LaRhSi2 (P21/m)

The starting structure is a guess, made by putting other elements into another crystal's structure, and relaxing or resizing it with learned potentials.

Method
We optimised the atoms and lattice with plane-wave r2SCAN in our DFT code, keeping the symmetry. We then ran the hybrid HSE06 (our DFT code) on the result. For comparison we relaxed it with PBEsol (our DFT code).

Computing times, on virtual CPUs of a shared AMD EPYC server
Method | k-points | One run
r2SCAN (our DFT code) | 8×9×5 | 1.9 min on 1 CPU
r2SCAN (VASP) | 8×9×5 | not given
PBEsol (our DFT code) | 8×9×5 | 44 s on 1 CPU
r2SCAN+SOC (our DFT code) | 8×9×5 | 94 s on 2 CPUs
OFR2 (VASP) | 8×9×5 | not given
HSE06 (our DFT code) | 8×9×5 | 53 s on 6 CPUs
HSEsol+SOC (our DFT code) | 8×9×5 | 3.1 min on 16 CPUs
PBEsol+DMFT (w2dynamics) | 8×8×4 | not given
One run is the wall time to compute the 8-atom cell from scratch, at fixed geometry with those k-points, plus any analysis of its bands, orbitals and charges, which differs between methods. DMFT's k-points and times are for primitive cells, which can have fewer atoms, and one run covers its bands and all the iterations of its loop.

HSE06 tends to make a metal's bands too wide and its moments too large, so a GGA is often nearer to measurement. The density of states is a broadened average over interpolated bands, and can be 20% or more from the value at the Fermi level itself.

Structure
The crystal is monoclinic (P21/m). Its primitive cell in JSON:
{"lattice_angstrom": [[4.5195, 0.0, 0.0052], [0.0, 4.128, 0.0], [-1.6849, 0.0, 8.2047]], "species": ["Si", "Si", "Si", "Si", "Rh", "Rh", "La", "La"], "fractional": [[0.4639, 0.75, 0.9123], [0.5361, 0.25, 0.0877], [0.8306, 0.75, 0.5125], [0.1694, 0.25, 0.4874], [0.3758, 0.75, 0.6119], [0.6242, 0.25, 0.3881], [0.0812, 0.75, 0.1961], [0.9188, 0.25, 0.8039]]}

Stability
At 0 K, PBEsol finds no imaginary vibration at the zone centre.

Properties
Property | Method and value
Formation energy (eV/atom) | r2SCAN gives −0.978, PBEsol gives −0.975
Volume per atom (Å³) | r2SCAN gives 19.14, PBEsol gives 18.66
Bulk modulus (GPa) | PBEsol gives 126
Density of states at E_F (states/eV per atom) | r2SCAN gives 0.62, HSE06 gives 0.48, PBEsol gives 0.62
Shear modulus (GPa) | PBEsol gives 59
Debye temperature from elasticity (K) | PBEsol gives 374

It has no band gap in r2SCAN, and the states at the Fermi level are mainly La d and Rh d. It has none in HSE06 or HSEsol+SOC either. Dynamical mean-field theory (PBEsol+DMFT in w2dynamics; U = 4.5 eV and J = 0.67 eV on Rh d; no 4f states) describes the paramagnet at 600 K. Such results depend on U and J. The paramagnet is a Fermi liquid. It has a mass enhancement of 1.0 and no large unscreened d moment.